Relaxed structures: Fm-3m HfO2(111) on P63mc GaN(10-10)

3 cells of HfO2(111) on 2 of GaN(10-10), with [11-2] along [1-21-3]; the film is strained by +3.1% and −3.0% in the plane and +0.2% along its normal. The learned potential PET-MAD placed the film on the substrate, for up to three pairs of terminations. DFT then relaxed up to 6 Å on each side of the interface, with the rest of the substrate held and the rest of the film rigid, and the same atoms of each slab alone.

The strained slab of Fm-3m HfO2(111) alone (21 Hf and 42 O atoms), relaxed in r2SCAN+rVV10:
63
Lattice="3.1824 5.1828 0 -3.1824 5.1828 0 0 0 33.6" pbc="T T F"
O -2.041 3.816 7.189
O 0.736 2.073 7.387
O 0.734 5.559 7.388
Hf -1.423 5.531 8.106
Hf 1.759 7.283 8.107
Hf 1.595 3.816 8.251
O 2.9 5.399 8.837
O -0.282 7.416 8.838
O -0.302 3.815 8.983
O -1.442 5.606 10.255
O 1.741 7.208 10.256
O 1.707 3.816 10.374
Hf 2.827 5.545 11.008
Hf -0.356 7.27 11.008
Hf -0.382 3.816 11.093
O 0.715 8.999 11.746
O 0.655 2.081 11.787
O 0.654 5.551 11.787
O -0.471 3.816 13.237
O 2.711 5.544 13.237
O -0.471 7.271 13.237
Hf 0.607 2.089 13.968
Hf 0.607 5.544 13.968
Hf 0.607 8.999 13.968
O 1.682 3.817 14.699
O -1.5 5.544 14.699
O 1.682 7.272 14.699
O 0.589 2.089 16.152
O 0.589 5.544 16.152
O 0.589 8.999 16.152
Hf 1.667 3.817 16.883
Hf -1.515 5.544 16.883
Hf 1.667 7.272 16.883
O -0.439 3.817 17.614
O 2.743 5.544 17.614
O -0.439 7.272 17.614
O 1.65 3.816 19.067
O -1.532 5.544 19.067
O 1.65 7.271 19.067
Hf -0.454 3.817 19.797
Hf 2.728 5.544 19.797
Hf -0.454 7.272 19.797
O 0.622 2.089 20.529
O 0.622 5.544 20.529
O 0.622 8.999 20.529
O -0.52 3.816 21.988
O 2.663 5.543 21.988
O -0.52 7.271 21.988
Hf 0.534 2.087 22.722
Hf 0.534 5.542 22.722
Hf 0.534 8.997 22.722
O 1.609 3.816 23.466
O -1.574 5.544 23.466
O 1.609 7.271 23.466
O 0.447 2.089 24.871
O 0.447 5.544 24.871
O 0.447 8.999 24.871
Hf 1.642 3.817 25.602
Hf -1.541 5.545 25.602
Hf 1.642 7.272 25.602
O -0.678 3.816 26.43
O 2.504 5.544 26.43
O -0.678 7.271 26.43
